Relaxed crystal structures

CaZn2Si2O7·H2O (Aea2), relaxed in r2SCAN+rVV10:
{"group": "Aea2", "cell": {"a": 12.43, "b": 6.268, "c": 8.516}, "sites": [["Ca", "4a", 0, 0, 0], ["Zn", "8b", 0.2471, 0.2408, 0.3817], ["H", "8b", 0.0468, 0.4198, 0.8393], ["Si", "8b", 0.1185, 0.0033, 0.6222], ["O", "4a", 0, 0, 0.2683], ["O", "4a", 0, 0, 0.714], ["O", "8b", 0.1215, 0.3004, 0.0033], ["O", "8b", 0.1278, 0.2249, 0.5269], ["O", "8b", 0.2082, 0.4924, 0.2612]]}

ZnSi(OH)6 (R3), relaxed in r2SCAN+rVV10:
{"group": "R3", "cell": {"a": 5.082, "c": 13.023}, "sites": [["Si", "3a", 0, 0, 0], ["Zn", "3a", 0, 0, 0.4933], ["O", "9b", 0.2809, 0.2982, 0.0788], ["O", "9b", 0.7178, 0.7053, 0.9219], ["H", "9b", 0.3317, 0.2019, 0.1344], ["H", "9b", 0.5511, 0.5724, 0.9672]]}

ZnSi(OH)6 (R3), relaxed in r2SCAN:
{"group": "R3", "cell": {"a": 5.117, "c": 13.074}, "sites": [["Si", "3a", 0, 0, 0], ["Zn", "3a", 0, 0, 0.4931], ["O", "9b", 0.2772, 0.2978, 0.079], ["O", "9b", 0.7212, 0.7055, 0.9222], ["H", "9b", 0.3297, 0.2029, 0.1338], ["H", "9b", 0.5546, 0.5747, 0.9669]]}

CoSi(OH)6 (P1), relaxed in r2SCAN+rVV10:
{"group": "P1", "cell": {"a": 4.855, "b": 4.875, "c": 5.09, "alpha": 65.11, "beta": 66.31, "gamma": 63.16}, "sites": [["Co", "1a", 0, 0, 0], ["H", "1a", 0.0216, 0.9316, 0.5451], ["H", "1a", 0.0261, 0.3648, 0.2402], ["H", "1a", 0.4558, 0.5128, 0.0548], ["H", "1a", 0.4633, 0.0368, 0.5741], ["H", "1a", 0.5033, 0.9616, 0.0948], ["H", "1a", 0.8301, 0.5657, 0.688], ["Si", "1a", 0.4921, 0.5094, 0.4925], ["O", "1a", 0.1265, 0.7425, 0.693], ["O", "1a", 0.2933, 0.5818, 0.2309], ["O", "1a", 0.4026, 0.151, 0.7182], ["O", "1a", 0.5996, 0.8656, 0.2626], ["O", "1a", 0.7012, 0.4324, 0.7489], ["O", "1a", 0.8671, 0.2705, 0.2851]]}

ZnSi(OH)6 (P1), relaxed in r2SCAN+rVV10:
{"group": "P1", "cell": {"a": 4.849, "b": 4.9, "c": 5.093, "alpha": 64.95, "beta": 66.33, "gamma": 63.04}, "sites": [["Zn", "1a", 0, 0, 0], ["H", "1a", 0.0257, 0.9325, 0.5445], ["H", "1a", 0.0239, 0.3708, 0.2323], ["H", "1a", 0.4548, 0.5128, 0.055], ["H", "1a", 0.4668, 0.0343, 0.5783], ["H", "1a", 0.505, 0.9616, 0.0954], ["H", "1a", 0.8335, 0.5615, 0.6898], ["Si", "1a", 0.493, 0.5086, 0.4923], ["O", "1a", 0.1267, 0.7399, 0.6931], ["O", "1a", 0.2932, 0.5819, 0.2309], ["O", "1a", 0.4022, 0.1522, 0.7195], ["O", "1a", 0.6011, 0.8627, 0.264], ["O", "1a", 0.7032, 0.4302, 0.7497], ["O", "1a", 0.868, 0.2699, 0.2861]]}

CuSi(OH)6 (P1), relaxed in r2SCAN+rVV10:
{"group": "P1", "cell": {"a": 5.352, "b": 5.541, "c": 5.027, "alpha": 58.02, "beta": 57.58, "gamma": 53.97}, "sites": [["Si", "1a", 0, 0, 0], ["Cu", "1a", 0.485, 0.501, 0.5063], ["O", "1a", 0.3406, 0.0866, 0.7849], ["O", "1a", 0.7497, 0.3749, 0.0998], ["O", "1a", 0.088, 0.7932, 0.3806], ["O", "1a", 0.6476, 0.9434, 0.1927], ["O", "1a", 0.2403, 0.6357, 0.9077], ["O", "1a", 0.9022, 0.221, 0.619], ["H", "1a", 0.4442, 1.0162, 0.9404], ["H", "1a", 0.8736, 0.5004, -0.0465], ["H", "1a", 0.0014, 0.953, 0.4781], ["H", "1a", 0.5424, -0.0274, 0.41], ["H", "1a", 0.4294, 0.527, 0.9821], ["H", "1a", 1.0386, 0.3312, 0.4461]]}

Co3Si2O5(OH)4 (P31m), relaxed in r2SCAN+rVV10:
{"group": "P31m", "cell": {"a": 5.304, "c": 7.272}, "sites": [["Si", "2b", "1/3", "2/3", 0.0766], ["Co", "3c", 0.3336, 0, 0.4608], ["O", "2b", "1/3", "2/3", 0.2958], ["O", "3c", 0.5128, 0, 0.9937], ["O", "3c", 0.663, 0, 0.6004], ["O", "1a", 0, 0, 0.3103], ["H", "3c", 0.6548, 0, 0.733], ["H", "1a", 0, 0, 0.1777]]}

AlSiO(OH)5 (P1), relaxed in r2SCAN+rVV10:
{"group": "P1", "cell": {"a": 4.966, "b": 5.111, "c": 5.063, "alpha": 56.75, "beta": 57.14, "gamma": 58.82}, "sites": [["Si", "1a", 0, 0, 0], ["Al", "1a", 0.5055, 0.5316, 0.4879], ["O", "1a", 0.3536, 0.1544, 0.7808], ["O", "1a", 0.7468, 0.3714, 0.1169], ["O", "1a", 0.1067, 0.7791, 0.3771], ["O", "1a", 0.6602, 0.882, 0.1907], ["O", "1a", 0.2801, 0.6521, 0.8741], ["O", "1a", 0.9103, 0.2416, 0.6113], ["H", "1a", 0.4709, 0.0411, 0.9476], ["H", "1a", 0.8878, 0.5137, -0.0386], ["H", "1a", -0.0097, 0.942, 0.4821], ["H", "1a", 0.4658, 0.5445, 0.9605], ["H", "1a", 1.0952, 0.3244, 0.4245]]}

ZnSi(OH)6 (P21), relaxed in r2SCAN+rVV10:
{"group": "P2_1", "cell": {"a": 5.082, "b": 5.136, "c": 7.29, "beta": 90}, "sites": [["Si", "2a", 0.748, 0, 0.7506], ["Zn", "2a", 0.7525, -0.0007, 0.2519], ["O", "2a", 0.8742, 0.9643, 0.978], ["O", "2a", 0.6253, 0.0458, 0.5228], ["O", "2a", 0.8837, 0.6963, 0.6864], ["O", "2a", 0.6054, 0.3024, 0.8165], ["O", "2a", 0.0529, 0.1548, 0.6846], ["O", "2a", 0.4403, 0.8429, 0.8149], ["H", "2a", 0.9646, 0.7973, 0.9864], ["H", "2a", 0.5405, 0.2154, 0.511], ["H", "2a", 0.7711, 0.5516, 0.7304], ["H", "2a", 0.5926, 0.3189, 0.9516], ["H", "2a", 0.0715, 0.1528, 0.55], ["H", "2a", 0.3002, 0.9639, 0.7753]]}

ZnSi(OH)6 (Pc), relaxed in r2SCAN+rVV10:
{"group": "Pn", "cell": {"a": 5.077, "b": 5.137, "c": 7.293, "beta": 90.02}, "sites": [["Si", "2a", 0.748, 0.2474, 0.7506], ["Zn", "2a", 0.7417, 0.2507, 0.2485], ["O", "2a", 0.8705, 0.2093, 0.9805], ["O", "2a", 0.6224, 0.2923, 0.5255], ["O", "2a", 0.8847, 0.9431, 0.6857], ["O", "2a", 0.6083, 0.5502, 0.8152], ["O", "2a", 0.0566, 0.3978, 0.6857], ["O", "2a", 0.4431, 0.0861, 0.8156], ["H", "2a", 0.9591, 0.0415, 0.9899], ["H", "2a", 0.5368, 0.4616, 0.5147], ["H", "2a", 0.7696, 0.8003, 0.7302], ["H", "2a", 0.5971, 0.5721, 0.9496], ["H", "2a", 0.1986, 0.2803, 0.7281], ["H", "2a", 0.4255, 0.0886, 0.9503]]}

ZnSi(OH)6 (P1), relaxed in r2SCAN+rVV10:
{"group": "P1", "cell": {"a": 5.062, "b": 5.161, "c": 7.303, "alpha": 89.76, "beta": 90.09, "gamma": 90.03}, "sites": [["Si", "1a", 0.748, 0.2474, 0.7506], ["Si", "1a", 0.2444, 0.7574, 0.2506], ["Zn", "1a", 0.7405, 0.2509, 0.2479], ["Zn", "1a", 0.2431, 0.747, 0.7492], ["O", "1a", 0.8762, 0.2214, 0.9801], ["O", "1a", 0.3697, 0.7887, 0.4804], ["O", "1a", 0.6206, 0.29, 0.5258], ["O", "1a", 0.1128, 0.7237, 0.0261], ["O", "1a", 0.8872, 0.944, 0.687], ["O", "1a", 0.3882, 0.064, 0.1913], ["O", "1a", 0.6032, 0.5531, 0.8096], ["O", "1a", 0.1025, 0.4538, 0.3129], ["O", "1a", 0.0569, 0.3969, 0.6848], ["O", "1a", 0.5469, 0.6057, 0.1817], ["O", "1a", 0.4503, 0.0855, 0.8201], ["O", "1a", 0.9414, 0.9165, 0.317], ["H", "1a", 0.9986, 0.3665, 0.9918], ["H", "1a", 0.4598, 0.9551, 0.4893], ["H", "1a", 0.5347, 0.4584, 0.5147], ["H", "1a", -0.0037, 0.8729, 0.0092], ["H", "1a", 0.7689, 0.8015, 0.7274], ["H", "1a", 0.2711, 0.2052, 0.2342], ["H", "1a", 0.5993, 0.5738, 0.9438], ["H", "1a", 0.094, 0.4303, 0.447], ["H", "1a", 0.1994, 0.2783, 0.7235], ["H", "1a", 0.6909, 0.719, 0.2247], ["H", "1a", 0.4264, 0.0893, 0.954], ["H", "1a", 0.9247, 0.9131, 0.4516]]}
